Relaxed surfaces of PSnZn3N5 (P21)

Miller indices refer to the conventional cell with roughly a = 5.6 Å, b = 5.1 Å, c = 8.5 Å, beta = 109.2°. A slab's termination, or an adsorbate's site, needn't be the most stable one. Unless it was free, the lattice is the bulk crystal's, which may come from another functional.

A (10-2) slab (30 N, 6 P, 6 Sn and 18 Zn atoms), relaxed in r2SCAN+rVV10:
60
Lattice="5.2105 0 0 0 11.46 0 0 0 25.1236" pbc="T T F"
N 0.624 1.18 7.201
Zn 2.506 1.484 7.35
Zn 5.098 2.886 7.726
N 3.207 3.286 7.729
N 0.616 10.033 7.808
Zn 2.531 9.984 7.939
P 0.054 0.085 8.24
N 3.595 0.068 8.239
N 0.503 6.636 8.291
Sn 2.496 6.527 8.428
N 3.149 8.386 8.932
Sn 5.202 8.498 8.951
N 0.97 3.649 9.246
P 2.602 3.59 9.189
N 3.207 5.105 9.716
Zn 0.016 5.297 9.721
N 0.577 0.385 9.816
Zn 2.603 0.468 9.989
N 3.199 2.464 10.303
Zn 0.03 2.213 10.365
N 0.572 8.699 10.967
Zn 2.598 8.926 10.965
Zn 0.001 10.702 11.338
Zn 2.607 5.895 11.543
N 0.579 6.074 11.591
N 3.181 10.765 11.557
N 3.555 7.55 12.045
P 5.191 7.588 12.073
N 0.528 2.724 12.244
Sn 2.571 2.667 12.243
N 3.133 4.514 12.879
Sn 5.176 4.571 12.88
N 0.95 11.149 13.079
P 2.586 11.111 13.05
N 3.184 1.164 13.532
Zn 0.002 1.343 13.581
N 0.575 7.934 13.566
Zn 2.606 7.997 13.786
Zn 5.203 9.772 14.158
N 3.177 10 14.157
N 0.594 4.775 14.821
Zn 2.635 5.025 14.758
Zn 5.208 6.77 15.134
N 3.182 6.853 15.308
Zn 2.621 1.941 15.403
N 0.602 2.133 15.408
N 3.575 3.589 15.878
P 5.208 3.649 15.935
Sn 2.597 10.2 16.172
N 0.544 10.313 16.191
Sn 5.102 0.711 16.696
N 3.108 0.602 16.832
N 0.99 7.171 16.884
P 2.659 7.154 16.883
Zn 5.136 8.715 17.184
N 3.222 8.665 17.315
N 0.602 3.952 17.394
Zn 2.493 4.352 17.397
Zn 5.112 5.755 17.773
N 3.229 6.058 17.923

A (101) slab (30 N, 6 P, 6 Sn and 18 Zn atoms), relaxed in r2SCAN+rVV10 with the first 24 atoms held:
60
Lattice="5.2105 0 0 0 11.5174 0 0 0 25.7765" pbc="T T F"
Zn 0.009 1.106 10.812
N 3.184 1.005 10.999
Zn 2.615 6.156 10.959
N 0.578 6.219 11.178
N 3.126 4.26 11.504
Sn 5.173 4.27 11.454
Zn 2.594 8.976 11.834
N 0.575 8.802 11.904
N 3.557 7.293 12.334
P 5.188 7.329 12.289
P 2.583 0.549 12.52
N 0.952 0.585 12.474
N 3.181 10.594 12.904
Zn 5.199 10.419 12.974
N 0.521 3.618 13.304
Sn 2.568 3.608 13.354
N 3.184 1.659 13.63
Zn 0.01 1.722 13.85
N 0.578 6.873 13.809
Zn 2.614 6.772 13.996
Zn 0.009 5.045 14.631
N 3.184 4.944 14.818
Zn 2.615 10.095 14.777
N 0.578 10.158 14.997
N 0.624 2.278 7.415
Sn 5.187 0.299 7.508
Zn 2.543 2.117 7.47
N 3.11 0.256 7.557
N 0.624 4.861 8.161
Zn 2.513 5.012 8.263
P 0.029 3.404 8.458
N 3.578 3.405 8.48
N 0.945 8.172 8.709
Zn 0.004 6.473 9.019
N 3.24 6.687 9.026
P 2.445 8.062 9.045
N 0.509 11.212 9.447
Sn 2.56 11.234 9.45
N 3.218 9.276 9.774
N 0.556 2.91 10.024
Zn 0.02 9.366 10.035
Zn 2.608 2.827 10.217
N 3.11 8.179 15.337
Sn 5.163 8.22 15.308
N 0.61 1.21 15.687
Zn 2.599 1.412 15.767
P 0.017 11.269 16.168
N 3.579 11.257 16.177
N 0.966 4.478 16.344
P 2.63 4.469 16.387
Zn 5.133 2.813 16.554
N 3.233 3.017 16.674
N 0.524 7.604 17.208
Sn 2.588 7.562 17.303
N 3.201 5.604 17.43
Zn 5.12 5.746 17.354
N 0.636 10.834 17.608
Zn 2.531 10.56 17.7
Zn 5.006 9.236 18.249
N 3.167 8.973 18.615

A (10-1) slab (20 N, 4 P, 4 Sn and 12 Zn atoms), relaxed in r2SCAN+rVV10:
40
Lattice="5.2105 0 0 0 8.4602 0 0 0 24.4816" pbc="T T F"
Sn 2.597 5.986 6.888
N 0.735 5.628 7.912
Zn 5.093 3.849 8.012
N 3.178 4.232 8.199
N 0.539 2.107 8.485
Zn 2.423 2.45 8.614
Zn 5.124 7.118 8.855
N 3.206 6.713 8.981
P 2.717 5.212 9.443
N 1.055 5.282 9.408
P 5.173 1.611 9.919
N 3.521 1.539 9.969
Zn 2.588 8.243 10.127
N 0.554 0.017 10.15
N 3.192 4.629 10.894
Zn 0.021 4.433 10.953
N 0.544 2.515 11.194
Zn 2.563 2.64 11.391
Sn 5.16 7.666 11.969
N 3.11 7.671 12.065
N 0.505 5.744 12.417
Sn 2.555 5.749 12.513
Zn 5.169 2.315 13.09
N 3.149 2.439 13.287
Zn 2.626 0.522 13.528
N 0.587 0.325 13.587
N 3.159 4.938 14.331
Zn 5.193 5.171 14.354
N 0.915 3.416 14.513
P 2.568 3.343 14.563
P 0.111 8.203 15.038
N 3.66 8.133 15.074
N 0.601 6.702 15.501
Zn 2.518 6.297 15.627
Zn 5.029 2.504 15.867
N 3.144 2.847 15.996
N 0.573 0.723 16.283
Zn 2.488 1.106 16.47
N 3.34 7.787 16.57
Sn 5.203 7.429 17.593

A (100) slab (20 N, 4 P, 4 Sn and 12 Zn atoms), relaxed in r2SCAN+rVV10 with the first 16 atoms held:
40
Lattice="5.2105 0 0 0 8.4861 0 0 0 23.9225" pbc="T T F"
N 3.126 0.691 10.241
Sn 5.173 0.723 10.201
Zn 2.615 2.63 10.607
N 0.578 2.587 10.832
N 3.184 5.899 10.969
Zn 0.01 5.856 11.194
N 0.521 7.795 11.56
Sn 2.568 7.763 11.6
N 3.557 3.027 12.348
P 5.188 3.079 12.323
N 0.575 4.567 12.642
Zn 2.594 4.755 12.658
Zn 0.009 8.472 13.386
N 0.578 1.988 13.475
N 3.184 8.298 13.508
Zn 2.614 1.814 13.597
N 3.522 1.303 7.206
P 5.048 1.453 7.473
N 0.603 2.81 7.481
Zn 2.508 2.903 7.683
N 0.567 0.167 8.227
N 3.208 6.532 8.304
Zn 5.101 6.708 8.341
Zn 2.612 8.378 8.295
Zn 5.185 3.836 9.164
N 3.194 3.948 9.173
N 0.971 5.514 9.401
P 2.625 5.495 9.394
N 3.206 5.719 14.34
Zn 0.001 5.452 14.39
N 0.969 7.24 14.622
P 2.601 7.195 14.658
N 3.151 2.511 15.499
Sn 0.003 2.622 15.505
Zn 2.419 4.401 15.578
N 0.566 4.451 16.007
N 3.21 7.67 16.14
Zn 5.133 7.806 16.142
Sn 2.467 1.004 16.661
N 0.479 1.069 16.85
